Relaxed surfaces of Zr3O2 (R-3c)

Miller indices refer to the conventional cell with roughly a = 5.6 Å, c = 16.1 Å. A slab's termination, or an adsorbate's site, needn't be the most stable one. Unless it was free, the lattice is the bulk crystal's, which may come from another functional.

A (0001) slab (8 O and 12 Zr atoms), relaxed in r2SCAN:
20
Lattice="5.6026 0 0 -2.8013 4.852 0 0 0 25.4505" pbc="T T F"
O 0 0 7.788
Zr 0.901 1.571 8.797
Zr -1.891 3.286 8.797
Zr 0.99 4.847 8.797
O 0 3.235 10.068
O 2.801 1.617 10.154
Zr -0.926 1.627 11.396
Zr 1.855 3.237 11.396
Zr -0.929 4.84 11.396
O 0 0 12.651
O 0 3.235 12.799
Zr 0.926 1.607 14.054
Zr -1.872 3.247 14.054
Zr 0.947 4.85 14.054
O 2.801 1.617 15.297
O 0 0 15.383
Zr -0.901 1.664 16.654
Zr 1.811 3.24 16.654
Zr -0.91 4.8 16.654
O 0 3.235 17.663

A (0001) slab with H added as an adsorbate (1 H, 24 O and 36 Zr atoms), relaxed in r2SCAN with the first 30 atoms held:
61
Lattice="0 9.7039 0 -8.4038 4.852 0 0 0 25.4505" pbc="T T F"
O 0 0 6.538
O -2.801 4.852 6.538
O -5.603 9.704 6.538
Zr -1.891 3.286 7.547
Zr -4.612 4.847 7.547
Zr -7.503 6.423 7.547
Zr -1.9 6.423 7.547
Zr -4.693 8.138 7.547
Zr -7.413 9.699 7.547
Zr -1.811 9.699 7.547
Zr -4.702 11.275 7.547
Zr -7.494 12.99 7.547
O -5.603 3.235 8.818
O 0 3.235 8.818
O -2.801 8.087 8.818
O -2.801 1.617 8.904
O -5.603 6.469 8.904
O 0 6.469 8.904
Zr -0.926 1.627 10.146
Zr -3.748 3.237 10.146
Zr -6.532 4.84 10.146
Zr -0.929 4.84 10.146
Zr -3.727 6.479 10.146
Zr -6.549 8.089 10.146
Zr -0.947 8.089 10.146
Zr -3.73 9.692 10.146
Zr -6.528 11.331 10.146
O 0 0 11.401
O -2.801 4.852 11.401
O -5.603 9.704 11.401
O -5.604 12.936 11.545
O -8.402 8.09 11.552
O -2.8 8.088 11.55
Zr -1.877 3.243 12.803
Zr -4.658 4.855 12.789
Zr -7.48 6.462 12.808
Zr -1.888 6.454 12.814
Zr -4.673 8.095 12.814
Zr -7.459 9.705 12.806
Zr -1.855 9.699 12.808
Zr -4.673 11.312 12.806
Zr -7.475 12.954 12.804
O -2.8 1.627 14.047
O -0.015 6.473 14.045
O -8.396 4.861 14.133
O -5.582 6.449 14.076
O -5.593 9.696 14.134
O -2.835 4.859 14.158
Zr -0.907 1.661 15.396
Zr -3.815 3.277 15.384
Zr -6.484 4.806 15.388
Zr -0.908 4.807 15.394
Zr -6.598 8.1 15.399
Zr -0.956 8.109 15.41
Zr -3.707 9.7 15.415
Zr -6.515 11.357 15.384
Zr -3.655 6.609 15.468
H -4.546 5.076 16.257
O 0 3.251 16.402
O -2.765 8.157 16.443
O -5.663 12.85 16.407

A (0001) slab with H added as an adsorbate (1 H, 24 O and 36 Zr atoms), relaxed in r2SCAN with the first 30 atoms held:
61
Lattice="0 9.7039 0 -8.4038 4.852 0 0 0 25.4505" pbc="T T F"
O 0 0 6.538
O -2.801 4.852 6.538
O -5.603 9.704 6.538
Zr -1.891 3.286 7.547
Zr -4.612 4.847 7.547
Zr -7.503 6.423 7.547
Zr -1.9 6.423 7.547
Zr -4.693 8.138 7.547
Zr -7.413 9.699 7.547
Zr -1.811 9.699 7.547
Zr -4.702 11.275 7.547
Zr -7.494 12.99 7.547
O -5.603 3.235 8.818
O 0 3.235 8.818
O -2.801 8.087 8.818
O -2.801 1.617 8.904
O -5.603 6.469 8.904
O 0 6.469 8.904
Zr -0.926 1.627 10.146
Zr -3.748 3.237 10.146
Zr -6.532 4.84 10.146
Zr -0.929 4.84 10.146
Zr -3.727 6.479 10.146
Zr -6.549 8.089 10.146
Zr -0.947 8.089 10.146
Zr -3.73 9.692 10.146
Zr -6.528 11.331 10.146
O 0 0 11.401
O -2.801 4.852 11.401
O -5.603 9.704 11.401
O -0.003 3.237 11.549
O -2.798 8.088 11.549
O -5.603 12.935 11.549
Zr -1.874 3.252 12.804
Zr -4.66 4.847 12.804
Zr -7.479 6.464 12.804
Zr -1.87 6.46 12.803
Zr -4.669 8.097 12.804
Zr -7.461 9.706 12.803
Zr -1.849 9.701 12.804
Zr -4.68 11.307 12.804
Zr -7.477 12.946 12.803
O -2.801 1.617 14.045
O -5.603 6.469 14.038
O 0 6.469 14.049
O -8.396 4.847 14.133
O -2.801 4.861 14.133
O -5.611 9.699 14.133
Zr -0.91 1.667 15.397
Zr -3.79 3.23 15.397
Zr -6.526 4.815 15.393
Zr -0.89 4.8 15.419
Zr -3.708 6.497 15.393
Zr -6.574 8.096 15.393
Zr -1 8.075 15.419
Zr -3.704 9.658 15.397
Zr -6.513 11.385 15.419
O -5.575 3.252 16.412
O -8.402 8.054 16.412
O -2.83 8.102 16.412
H -5.603 6.469 16.481
